Relaxed point defects in TaScN2 (P4/mmm)

Each is one defect in a periodic cell, named by the atoms that it adds and removes. Nearby atoms may have rearranged, and its site needn't be the most stable one. Unless it was free, the lattice is the bulk crystal's, which may come from another functional.

One N vacancy (N33Sc17Ta17), relaxed in r2SCAN:
67
Lattice="3.1311 0 8.7819 6.2623 -6.2623 -4.391 9.3934 3.1311 0" pbc="T T T"
Sc 7.83 -4.707 -2.2
Sc 10.941 -4.691 -2.191
N 6.262 -3.118 -2.184
N 9.403 -3.119 -2.185
N 12.527 -3.125 -2.192
N 15.641 -3.148 -2.184
Sc 10.956 -1.564 -2.196
Sc 14.111 -1.564 -2.202
N 12.525 -0.002 -2.196
N 7.842 -4.768 -0.014
N 10.945 -4.625 0.014
Ta 6.377 -3.123 -0.008
Ta 9.336 -3.085 -0.001
Ta 12.644 -3.135 0.006
Ta 15.536 -3.128 -0.006
N 4.685 -1.582 -0.001
N 10.993 -1.577 0.001
N 7.802 -1.507 -0.006
N 14.108 -1.467 0
Ta 6.211 -0.04 -0.001
Ta 9.366 -0.021 0
Ta 12.537 0.02 0.005
Ta 3.09 0.051 0.002
N 10.953 1.53 0.003
N 4.73 1.569 0.004
N 7.807 1.569 -0.003
Sc 7.846 -4.702 2.191
Sc 10.957 -4.687 2.2
N 6.272 -3.133 2.195
N 9.384 -3.117 2.184
N 12.539 -3.115 2.184
N 15.653 -3.138 2.192
Sc 4.692 -1.567 2.188
Sc 7.832 -1.565 2.203
Sc 10.963 -1.58 2.194
Sc 14.091 -1.566 2.205
N 3.141 -0.014 2.207
N 6.252 0.002 2.196
N 9.4 -0.003 2.196
N 12.518 0.003 2.195
Sc 7.826 1.566 2.186
Sc 10.955 1.58 2.197
Ta 9.439 -6.22 4.39
N 7.795 -4.7 4.387
Ta 9.435 -3.182 4.389
Ta 12.479 -3.174 4.392
Ta 6.313 -3.091 4.392
Ta 15.656 -3.131 4.391
N 4.722 -1.624 4.397
N 14.111 -1.569 4.394
N 7.84 -1.549 4.392
N 10.965 -1.53 4.388
Ta 3.188 -0.046 4.392
Ta 6.148 -0.008 4.399
Ta 9.38 -0.02 4.386
Ta 12.552 0.021 4.391
N 7.81 1.467 4.391
N 10.925 1.577 4.39
Sc 4.692 -1.554 6.603
Sc 7.828 -1.566 6.586
Sc 10.963 -1.577 6.57
N 3.122 -0.012 6.576
N 6.262 -0.013 6.575
N 9.393 0.002 6.587
N 12.525 0 6.586
Sc 7.807 1.564 6.593
Sc 10.962 1.564 6.587
